Relaxed structures from a DFT study of P on O's site in MgO (Fm-3m)

They can include metastable forms and reference structures, such as a clean host or a free molecule. Learned potentials proposed many of the starting structures, and made any amorphous part.

A periodic cell (Mg80O79P, charge -1), relaxed in DD-r2SCAN (33.3% exact exchange):
160
Lattice="4.1658 8.3316 -8.3316 8.3316 8.3316 4.1658 8.3316 -8.3316 4.1658" pbc="T T T"
Mg 6.236 8.321 -6.258
O 8.346 4.162 -6.239
O 6.333 6.249 -6.159
Mg 8.352 6.249 -6.217
O 8.346 8.335 -6.239
Mg 4.163 6.248 -6.082
O 8.308 2.105 -4.165
Mg 10.387 2.107 -4.166
Mg 8.323 4.168 -4.164
O 10.413 4.173 -4.162
Mg 10.417 6.249 -4.156
Mg 8.323 8.329 -4.164
O 10.413 8.324 -4.162
O 8.308 10.392 -4.165
Mg 10.387 10.39 -4.166
O 10.327 12.41 -4.167
Mg 4.161 4.139 -4.142
O 6.248 4.164 -4.147
O 4.159 6.249 -4.117
Mg 6.27 6.249 -4.141
O 8.353 6.249 -4.138
O 6.248 8.333 -4.147
Mg 6.248 0.005 -2.082
O 8.313 0.002 -2.082
Mg 10.423 -0.01 -2.094
O 2.087 2.099 -2.086
Mg 4.165 2.076 -2.077
O 6.248 2.083 -2.082
Mg 8.331 2.076 -2.087
O 10.409 2.098 -2.079
Mg 12.496 2.107 -2.055
O 14.583 2.098 -2.077
O 4.163 4.164 -2.079
Mg 6.248 4.161 -2.082
O 8.333 4.164 -2.086
Mg 10.415 4.166 -2.082
O 12.5 4.173 -2.082
Mg 14.58 4.166 -2.084
O 6.248 6.249 -2.082
Mg 8.338 6.249 -2.084
O 10.426 6.249 -2.085
Mg 12.506 6.249 -2.086
O 14.577 6.249 -2.095
O 8.333 8.333 -2.086
Mg 10.415 8.332 -2.082
O 12.5 8.324 -2.082
Mg 14.58 8.332 -2.084
Mg 8.331 10.421 -2.087
O 10.409 10.399 -2.079
Mg 12.496 10.391 -2.055
O 14.583 10.399 -2.077
Mg 10.423 12.507 -2.094
Mg 14.568 12.507 -2.092
O 12.495 0.087 -1.996
O 12.495 12.41 -1.996
O 10.405 -4.169 0.015
Mg 6.249 -2.083 0.008
O 8.304 -2.083 0.023
Mg 10.383 -2.083 0.021
Mg 4.189 0.027 0.004
O 6.251 0.002 0.003
Mg 8.33 -0.003 -0.007
O 10.405 0.003 0.015
Mg 12.493 0.027 0.024
O 2.169 0.087 0.002
Mg 2.109 2.107 0.001
O 4.188 2.105 0
Mg 6.253 2.089 0
O 8.33 2.061 -0.022
Mg 10.414 2.083 0
O 12.497 2.105 0.023
Mg 14.575 2.076 0
Mg 8.335 4.139 -0.023
Mg 16.639 4.139 -0.003
Mg 4.173 4.168 -0.001
O 6.248 4.164 -0.018
O 10.423 4.162 -0.014
Mg 12.498 4.168 0.008
O 14.576 4.164 -0.002
Mg 6.227 6.249 -0.024
O 8.337 6.249 -0.048
Mg 10.445 6.249 -0.021
O 12.524 6.249 -0.022
Mg 14.578 6.249 -0.007
O 16.614 6.249 -0.005
Mg 18.579 6.248 -0.002
O 10.423 8.335 -0.014
Mg 12.498 8.329 0.008
O 14.576 8.333 -0.002
Mg 8.335 8.359 -0.023
Mg 16.639 8.359 -0.003
O 18.659 8.418 -0.001
Mg 10.414 10.414 0
O 12.497 10.392 0.023
Mg 14.575 10.421 0
Mg 8.333 6.248 1.917
O 8.333 4.079 1.997
O 6.163 6.249 1.994
O 10.503 6.249 1.998
O 8.333 8.418 1.997
Mg 6.248 -4.166 2.085
O 8.327 -4.158 2.083
Mg 10.412 -4.166 2.083
O 6.25 -2.083 2.096
Mg 8.322 -2.083 2.087
O 10.401 -2.083 2.086
Mg 12.489 -2.083 2.085
Mg 6.248 0 2.085
O 8.327 -0.008 2.083
Mg 10.412 0 2.083
O 12.495 0.002 2.087
Mg 14.58 0.005 2.083
Mg 4.165 2.083 2.083
O 6.245 2.067 2.078
Mg 8.332 2.059 2.056
O 10.419 2.067 2.08
Mg 12.497 2.089 2.088
O 14.58 2.083 2.083
Mg 6.26 4.176 2.093
Mg 10.404 4.176 2.095
O 12.515 4.164 2.083
Mg 14.58 4.161 2.083
O 16.644 4.164 2.084
Mg 12.521 6.249 2.062
O 14.58 6.249 2.083
Mg 16.638 6.249 2.105
Mg 10.404 8.321 2.095
O 12.515 8.333 2.083
O 18.656 6.249 2.168
O 12.475 -2.083 4.139
O 14.579 0.002 4.148
O 16.662 2.105 4.144
Mg 8.331 -8.165 4.166
O 8.331 -6.199 4.166
Mg 8.331 -4.159 4.166
O 10.414 -4.158 4.163
O 8.331 -2.083 4.166
Mg 10.411 -2.083 4.157
Mg 8.331 -0.008 4.166
O 10.414 -0.008 4.163
Mg 12.504 -0.003 4.165
O 8.331 2.033 4.166
Mg 10.441 2.059 4.167
O 12.519 2.061 4.166
Mg 14.585 2.076 4.166
Mg 8.331 3.999 4.166
O 10.501 4.079 4.168
Mg 12.52 4.139 4.17
O 14.583 4.164 4.168
Mg 16.661 4.168 4.159
P 8.331 6.249 4.166
Mg 10.58 6.249 4.168
O 12.545 6.249 4.172
O 12.482 -4.169 6.24
Mg 12.476 -2.083 6.218
O 12.482 0.003 6.24
Mg 12.497 2.083 6.249
O 14.576 2.098 6.244
Mg 16.663 2.107 6.222
Mg 14.592 -0.01 6.259

A periodic cell (Mg80O79P, charge +1, net moment 2 μB), relaxed in r2SCAN:
160
Lattice="4.2038 8.4076 -8.4076 8.4076 8.4076 4.2038 8.4076 -8.4076 4.2038" pbc="T T T"
Mg 4.237 8.41 -8.368
Mg 4.202 6.298 -6.31
O 6.306 6.296 -6.318
Mg 6.312 8.405 -6.318
O 6.304 8.403 -4.271
O 8.41 2.098 -4.202
Mg 10.509 2.142 -4.161
O 12.61 2.106 -4.189
O 2.117 4.217 -4.205
Mg 4.208 4.203 -4.213
O 6.309 4.186 -4.225
Mg 8.407 4.204 -4.203
O 10.505 4.222 -4.182
Mg 12.606 4.204 -4.194
O 4.204 6.302 -4.218
Mg 6.304 6.266 -4.246
O 8.404 6.309 -4.205
Mg 10.504 6.311 -4.192
O 12.598 6.303 -4.199
Mg 8.426 8.407 -4.23
O 10.506 8.409 -4.198
Mg 12.592 8.406 -4.208
O 8.403 10.505 -4.2
Mg 10.506 10.509 -4.198
O 12.601 10.513 -4.206
O 10.505 12.61 -4.202
O 12.605 14.714 -4.203
Mg 6.263 8.364 -2.343
O 6.294 6.251 -2.155
Mg 6.304 0 -2.101
O 8.4 0.001 -2.1
Mg 10.502 0.002 -2.089
O 12.611 0 -2.102
O 2.113 2.104 -2.097
Mg 4.209 2.097 -2.102
O 6.307 2.091 -2.11
Mg 8.406 2.099 -2.097
O 10.508 2.112 -2.089
Mg 12.612 2.109 -2.097
O 14.715 2.107 -2.104
O 4.202 4.191 -2.107
Mg 6.303 4.161 -2.141
O 8.403 4.201 -2.095
Mg 10.507 4.213 -2.091
O 12.61 4.208 -2.094
Mg 14.712 4.206 -2.101
Mg 8.398 6.306 -2.098
O 10.505 6.315 -2.088
Mg 12.61 6.304 -2.097
O 14.711 6.309 -2.105
O 8.402 8.408 -2.093
Mg 10.536 8.409 -2.114
O 12.611 8.408 -2.102
Mg 14.686 8.406 -2.089
Mg 8.406 10.51 -2.093
O 10.511 10.506 -2.098
Mg 12.612 10.511 -2.106
O 14.717 10.501 -2.115
Mg 10.51 12.609 -2.102
O 12.612 12.607 -2.109
Mg 14.714 12.602 -2.112
Mg 6.307 -2.08 0.001
O 8.411 -2.092 -0.001
Mg 10.511 -2.101 -0.006
O 2.115 -0.001 0.015
Mg 4.21 -0.001 0.007
O 6.305 0 0
Mg 8.4 0.001 -0.006
O 10.495 0.001 -0.015
Mg 12.577 -0.003 -0.039
Mg 2.1 2.101 0.007
O 4.199 2.092 0.002
Mg 6.303 2.08 0
O 8.409 2.096 0.003
Mg 10.51 2.104 0.002
O 12.616 2.102 0
Mg 14.715 2.121 -0.027
O 6.3 4.132 -0.004
Mg 4.166 4.162 -0.003
Mg 8.424 4.173 0.002
O 10.51 4.205 0.007
Mg 12.615 4.202 0.003
O 14.717 4.206 -0.001
Mg 16.815 4.204 0
Mg 6.263 6.062 -0.042
O 8.401 6.31 0.003
Mg 10.539 6.288 0.006
O 12.62 6.302 0.003
Mg 14.716 6.307 -0.005
O 16.819 6.31 -0.004
Mg 18.914 6.286 0.028
Mg 8.649 8.45 0.046
O 10.578 8.413 0.009
Mg 12.629 8.409 0.005
O 14.715 8.407 -0.005
Mg 16.795 8.408 0.027
Mg 10.55 10.547 0.005
O 12.623 10.513 -0.004
Mg 14.717 10.504 -0.011
O 18.918 8.413 0.067
O 12.559 -0.011 2.048
Mg 6.307 -4.161 2.142
O 8.408 -4.191 2.108
Mg 10.509 -4.204 2.102
Mg 4.204 -2.099 2.098
O 6.303 -2.091 2.111
Mg 8.401 -2.097 2.103
O 10.497 -2.104 2.098
Mg 12.594 -2.121 2.083
O 4.21 -0.001 2.1
Mg 6.306 0 2.101
O 8.396 0 2.097
Mg 10.468 -0.003 2.062
Mg 4.204 2.098 2.102
O 6.302 2.094 2.109
Mg 8.4 2.099 2.102
O 10.504 2.101 2.104
Mg 12.613 2.096 2.103
O 14.714 2.099 2.107
O 4.206 4.2 2.101
Mg 6.302 4.173 2.121
O 8.4 4.205 2.098
Mg 10.509 4.204 2.102
O 12.617 4.203 2.106
Mg 14.715 4.235 2.083
O 16.812 4.208 2.103
O 6.304 6.309 2.097
Mg 8.405 6.312 2.102
O 10.513 6.307 2.1
Mg 12.618 6.308 2.103
O 14.716 6.314 2.096
Mg 16.814 6.31 2.103
O 18.914 6.301 2.104
Mg 10.55 8.411 2.143
O 12.622 8.407 2.108
O 8.459 8.419 2.156
O 10.493 -4.217 4.205
O 12.56 -2.154 4.192
Mg 10.468 -2.139 4.2
O 10.44 -0.005 4.195
Mg 12.368 -0.042 4.158
P 14.712 0 4.204
Mg 10.479 2.119 4.198
O 12.616 2.098 4.202
O 16.866 2.154 4.217
Mg 14.755 2.346 4.247
Mg 8.403 4.206 4.202
O 10.507 4.203 4.198
Mg 12.594 4.234 4.202
Mg 16.852 4.246 4.207
O 14.718 4.275 4.208
Mg 10.508 6.304 4.203
O 12.609 6.312 4.202
Mg 12.612 -2.102 6.297
O 12.616 0 6.298
Mg 12.62 2.101 6.303
Mg 16.831 2.121 6.326
O 12.614 4.207 6.3
O 14.724 2.156 6.359
Mg 14.755 0.044 6.547

A periodic cell (Mg80O79P, net moment 1 μB), relaxed in r2SCAN:
160
Lattice="4.2038 8.4076 -8.4076 8.4076 8.4076 4.2038 8.4076 -8.4076 4.2038" pbc="T T T"
Mg 4.202 6.302 -6.306
Mg 8.407 6.304 -6.299
Mg 8.409 10.511 -6.303
O 6.305 6.227 -6.227
O 8.484 8.407 -6.226
Mg 6.344 8.368 -6.102
O 8.405 2.102 -4.204
Mg 10.49 2.12 -4.209
O 12.581 2.133 -4.213
Mg 4.203 4.204 -4.203
O 6.307 4.181 -4.18
Mg 8.408 4.203 -4.199
O 10.503 4.21 -4.204
Mg 12.593 4.224 -4.206
O 4.199 6.305 -4.195
Mg 6.305 6.268 -4.169
O 8.412 6.3 -4.187
Mg 10.509 6.304 -4.199
O 12.611 6.311 -4.201
Mg 8.439 8.406 -4.169
O 10.53 8.407 -4.179
Mg 12.618 8.407 -4.194
O 8.403 10.51 -4.192
Mg 10.503 10.507 -4.2
O 12.609 10.501 -4.2
O 10.486 12.591 -4.204
Mg 12.575 12.577 -4.203
O 12.532 14.635 -4.205
O 6.306 8.402 -4.148
O 2.102 2.181 -2.179
O 8.407 0 -2.101
Mg 10.489 -0.002 -2.088
O 12.578 -0.008 -2.072
Mg 4.205 2.106 -2.1
O 6.318 2.1 -2.099
Mg 8.412 2.103 -2.103
O 10.508 2.098 -2.108
Mg 12.627 2.087 -2.119
O 14.719 2.136 -2.068
O 4.208 4.218 -2.105
Mg 6.31 4.198 -2.096
O 8.413 4.2 -2.101
Mg 10.515 4.196 -2.105
O 12.614 4.208 -2.104
Mg 14.713 4.225 -2.082
O 16.813 4.214 -2.098
O 6.306 6.301 -2.096
Mg 8.411 6.299 -2.1
O 10.514 6.3 -2.103
Mg 12.613 6.306 -2.101
O 14.712 6.312 -2.098
Mg 16.809 6.307 -2.102
O 8.407 8.408 -2.101
Mg 10.517 8.408 -2.106
O 12.621 8.407 -2.101
Mg 14.717 8.407 -2.102
Mg 8.403 10.517 -2.103
O 10.508 10.514 -2.107
Mg 12.612 10.507 -2.101
O 14.715 10.5 -2.096
Mg 10.504 12.617 -2.106
O 12.606 12.597 -2.098
Mg 14.713 12.577 -2.064
O 16.818 12.6 -2.097
O 10.509 8.413 -0.055
Mg 6.324 -2.12 0.006
O 8.409 -2.102 0.002
Mg 10.507 -2.097 -0.008
P 2.102 0 0.001
Mg 4.408 0.042 0.044
O 6.362 0.005 0.01
Mg 8.417 0.002 0.005
O 10.499 0.001 0.006
Mg 12.589 -0.002 0.018
Mg 6.341 2.138 0.004
O 8.418 2.106 0
Mg 10.514 2.101 -0.007
O 12.611 2.1 0.003
Mg 14.71 2.122 0.021
O 4.282 2.181 0.002
Mg 2.143 2.307 -0.039
Mg 4.239 4.238 0
O 6.329 4.224 0.001
Mg 8.416 4.209 -0.001
O 10.514 4.194 -0.01
Mg 12.611 4.204 0.001
O 14.708 4.214 0.011
Mg 16.806 4.199 0.002
Mg 6.311 6.308 -0.002
O 8.411 6.305 -0.011
Mg 10.512 6.286 -0.02
O 12.61 6.308 -0.002
Mg 14.708 6.307 0.009
O 16.803 6.302 0.001
Mg 18.881 6.27 -0.003
Mg 8.375 8.409 -0.033
Mg 12.633 8.41 -0.016
O 14.723 8.407 -0.005
Mg 16.805 8.406 -0.004
O 18.86 8.403 -0.009
Mg 20.815 8.366 -0.042
Mg 10.51 10.547 -0.033
O 12.616 10.51 -0.008
Mg 14.715 10.505 0.009
Mg 10.47 8.448 1.899
O 8.33 8.408 2.023
Mg 6.305 -4.204 2.103
O 8.404 -4.193 2.099
Mg 10.509 -4.169 2.065
O 6.315 -2.104 2.108
Mg 8.408 -2.1 2.103
O 10.507 -2.092 2.097
Mg 12.61 -2.099 2.102
Mg 6.339 0.001 2.142
O 8.415 0.001 2.112
Mg 10.505 0.001 2.103
O 12.601 0.001 2.102
Mg 14.705 0 2.107
O 6.32 2.105 2.109
Mg 8.413 2.101 2.103
O 10.51 2.096 2.099
Mg 12.609 2.102 2.102
O 14.708 2.107 2.105
Mg 6.305 4.204 2.103
O 8.409 4.194 2.099
Mg 10.509 4.182 2.083
O 12.608 4.2 2.105
Mg 14.707 4.211 2.106
O 16.809 4.208 2.102
O 6.291 6.303 2.096
Mg 8.405 6.304 2.101
O 10.503 6.272 2.07
Mg 12.595 6.321 2.12
O 14.714 6.31 2.109
Mg 16.81 6.304 2.104
O 18.904 6.307 2.1
O 12.644 8.416 2.073
Mg 14.733 8.41 2.089
O 10.513 -4.145 4.199
Mg 10.509 -2.088 4.203
O 12.613 -2.093 4.202
O 10.509 0 4.204
Mg 12.604 0.001 4.195
O 14.692 0.001 4.18
Mg 10.509 2.089 4.206
O 12.611 2.097 4.203
Mg 14.713 2.104 4.2
O 16.81 2.108 4.188
O 10.505 4.146 4.21
Mg 12.629 4.183 4.207
O 14.719 4.198 4.205
Mg 16.814 4.205 4.2
O 18.915 4.226 4.182
Mg 10.468 6.101 4.244
O 12.641 6.275 4.214
O 12.603 0 6.297
Mg 14.679 0 6.267
Mg 12.61 2.1 6.306
O 14.703 2.105 6.301
Mg 16.815 2.104 6.301

A periodic cell (Mg80O79P, charge -1), relaxed in r2SCAN:
160
Lattice="4.2038 8.4076 -8.4076 8.4076 8.4076 4.2038 8.4076 -8.4076 4.2038" pbc="T T T"
O 8.422 4.2 -6.296
Mg 8.427 6.306 -6.274
Mg 6.293 8.397 -6.315
O 8.422 8.411 -6.296
O 6.39 6.306 -6.216
Mg 4.201 6.306 -6.141
O 8.384 2.124 -4.203
Mg 10.482 2.125 -4.204
Mg 4.199 4.177 -4.18
O 6.305 4.202 -4.185
Mg 8.399 4.206 -4.202
O 10.509 4.211 -4.2
O 4.197 6.306 -4.156
Mg 6.327 6.306 -4.179
O 8.429 6.306 -4.175
Mg 10.512 6.306 -4.194
O 6.305 8.409 -4.185
Mg 8.399 8.405 -4.202
O 10.509 8.4 -4.2
O 8.384 10.487 -4.203
Mg 10.482 10.486 -4.204
O 10.422 12.524 -4.205
Mg 6.305 0.005 -2.101
O 8.389 0.002 -2.101
Mg 10.518 -0.01 -2.113
O 2.106 2.117 -2.105
Mg 4.203 2.095 -2.097
O 6.305 2.102 -2.101
Mg 8.407 2.095 -2.106
O 10.504 2.117 -2.098
Mg 12.61 2.125 -2.074
O 14.716 2.117 -2.096
O 4.201 4.202 -2.099
Mg 6.305 4.199 -2.101
O 8.409 4.202 -2.104
Mg 10.511 4.203 -2.101
O 12.615 4.211 -2.101
Mg 14.713 4.203 -2.103
O 6.305 6.306 -2.101
Mg 8.414 6.306 -2.102
O 10.522 6.306 -2.103
Mg 12.62 6.306 -2.105
O 14.711 6.306 -2.114
O 8.409 8.409 -2.104
Mg 10.511 8.408 -2.101
O 12.615 8.4 -2.101
Mg 14.713 8.408 -2.103
Mg 8.407 10.516 -2.106
O 10.504 10.494 -2.098
Mg 12.61 10.486 -2.074
O 14.716 10.494 -2.096
Mg 10.518 12.621 -2.113
Mg 14.701 12.621 -2.111
O 12.609 0.087 -2.015
O 12.609 12.525 -2.015
O 10.5 -4.207 0.015
Mg 6.306 -2.102 0.008
O 8.379 -2.102 0.023
Mg 10.477 -2.102 0.021
Mg 4.226 0.027 0.004
O 6.308 0.002 0.003
Mg 8.405 -0.003 -0.007
O 10.5 0.003 0.015
Mg 12.607 0.027 0.024
O 2.188 0.087 0.002
Mg 2.128 2.125 0.001
O 4.226 2.124 0
Mg 6.31 2.108 0
O 8.406 2.079 -0.022
Mg 10.509 2.102 0
O 12.611 2.124 0.023
Mg 14.708 2.095 0.001
Mg 4.211 4.206 -0.001
O 6.305 4.202 -0.018
Mg 8.411 4.177 -0.023
O 10.518 4.2 -0.014
Mg 12.612 4.206 0.008
O 14.71 4.202 -0.002
Mg 16.791 4.177 -0.003
Mg 6.283 6.306 -0.024
O 8.413 6.306 -0.047
Mg 10.54 6.306 -0.02
O 12.639 6.306 -0.022
Mg 14.712 6.306 -0.007
O 16.767 6.306 -0.005
Mg 18.752 6.306 -0.002
Mg 8.411 8.434 -0.023
O 10.518 8.411 -0.014
Mg 12.612 8.405 0.008
O 14.71 8.409 -0.002
Mg 16.791 8.434 -0.003
O 18.83 8.494 -0.001
Mg 10.509 10.509 0
O 12.611 10.487 0.023
Mg 14.708 10.516 0.001
Mg 8.409 6.305 1.938
O 8.409 4.117 2.015
O 6.22 6.306 2.013
O 10.598 6.306 2.017
O 8.409 8.494 2.016
Mg 6.304 -4.204 2.104
O 8.403 -4.197 2.102
Mg 10.507 -4.204 2.102
O 6.307 -2.102 2.115
Mg 8.398 -2.102 2.106
O 10.496 -2.102 2.104
Mg 12.603 -2.102 2.103
Mg 6.304 0 2.104
O 8.403 -0.008 2.102
Mg 10.507 0 2.102
O 12.609 0.002 2.105
Mg 14.713 0.005 2.102
Mg 4.203 2.102 2.102
O 6.302 2.086 2.097
Mg 8.407 2.079 2.075
O 10.514 2.086 2.099
Mg 12.611 2.108 2.107
O 14.713 2.102 2.102
Mg 6.317 4.214 2.112
Mg 10.5 4.214 2.114
O 12.629 4.202 2.102
Mg 14.713 4.199 2.102
O 16.796 4.202 2.103
Mg 12.635 6.306 2.081
O 14.713 6.306 2.102
Mg 16.79 6.306 2.124
Mg 10.5 8.397 2.114
O 12.629 8.409 2.102
O 18.827 6.306 2.187
Mg 8.407 -8.243 4.204
O 8.407 -6.257 4.204
Mg 8.407 -4.197 4.204
O 10.509 -4.197 4.2
O 8.407 -2.102 4.204
Mg 10.506 -2.102 4.195
O 12.588 -2.102 4.176
Mg 8.407 -0.007 4.204
O 10.509 -0.008 4.2
Mg 12.618 -0.003 4.203
O 14.712 0.002 4.186
O 8.407 2.053 4.204
Mg 10.536 2.079 4.205
O 12.633 2.079 4.204
Mg 14.717 2.095 4.204
O 16.814 2.124 4.182
Mg 8.407 4.039 4.204
O 10.596 4.117 4.206
Mg 12.634 4.177 4.208
O 14.715 4.202 4.206
Mg 16.813 4.206 4.197
P 8.407 6.306 4.204
Mg 10.673 6.306 4.206
O 12.658 6.306 4.21
O 12.596 -4.207 6.297
Mg 12.59 -2.102 6.275
O 12.596 0.003 6.297
Mg 14.724 -0.01 6.315
Mg 12.611 2.102 6.306
O 14.709 2.117 6.301
Mg 16.815 2.125 6.279
